Tetragonal MgNa2SnS4 from first principles

MgNa2SnS4 was modelled from MgAg2SnS4 (P-42m; itself a constructed crystal) by replacing Ag by Na.

VASP relaxed the cell in HSE06, with PBE PAW potentials (Na_pv, Mg, S, Sn_d), a 520 eV cutoff, Gaussian smearing of 0.02 eV, 25% exact exchange screened at 0.2 1/Å, and energies, forces and stresses corrected to twice the k-points along each axis by r2SCAN's change. That geometry also served for G0W0@r2SCAN (VASP). A copy was also relaxed with r2SCAN (VASP).

Computing times, on virtual CPUs of a shared Intel Xeon server
Method | k-points | One run
HSE06 (VASP) | 3×3×3 | not given
r2SCAN (VASP) | 5×5×5 | not given
rSCAN (GPAW) | 5×5×5 | 4 min on 2 CPUs
r2SCANh (VASP) | 3×3×3 | not given
G0W0@r2SCAN (VASP) | 3×3×3 | not given
evGW@r2SCAN (VASP) | 2×2×2 | not given
One run is the wall time to compute the 8-atom cell from scratch, at fixed geometry with those k-points, plus any analysis of its bands, orbitals and charges, which differs between methods. Semilocal runs correct the energies, forces and stresses of HSE06 (VASP) for a coarse k-mesh, and a single run's time leaves them out.

The G0W0@r2SCAN gap is rough, as its basis and k-mesh aren't fully converged. The formation energy's elemental references include the S8 molecule. The HSE06 k-mesh is coarse, which can put its gap about 0.05 eV off.

The crystal is tetragonal (P-42m). Its primitive cell in POSCAR format:
MgNa2SnS4
1.0
5.6185 0 0
0 5.6185 0
0 0 6.5905
Mg S Na Sn
1 4 2 1
Direct
0.5 0.5 0.5
0.2449 0.2449 0.286
0.2449 0.7551 0.714
0.7551 0.7551 0.286
0.7551 0.2449 0.714
0.5 0 0
0 0.5 0
0 0 0.5

Na has 4 S at 2.74 Å; Mg has 4 S at 2.47 Å; Sn has 4 S at 2.40 Å.

Property | HSE06 | G0W0@r2SCAN | r2SCAN
Band gap (eV) | 2.72 | 3.53 | 2.01
Formation energy (eV/atom) | −1.044 | n/a | −1.136
Volume per atom (Å³) | 26.01 | n/a | 25.80
Harmonic-mean electron mass (m_e) | 0.320 | n/a | 0.334

In HSE06 the gap is indirect; the conduction edge is mainly Sn s, S s and S p. evGW@r2SCAN tends to overestimate gaps. The self-consistent evGW@r2SCAN in the program VASP gives a band gap of 4.16 eV.

At 0 K, PBEsol in the program VASP finds no imaginary vibration at the zone centre.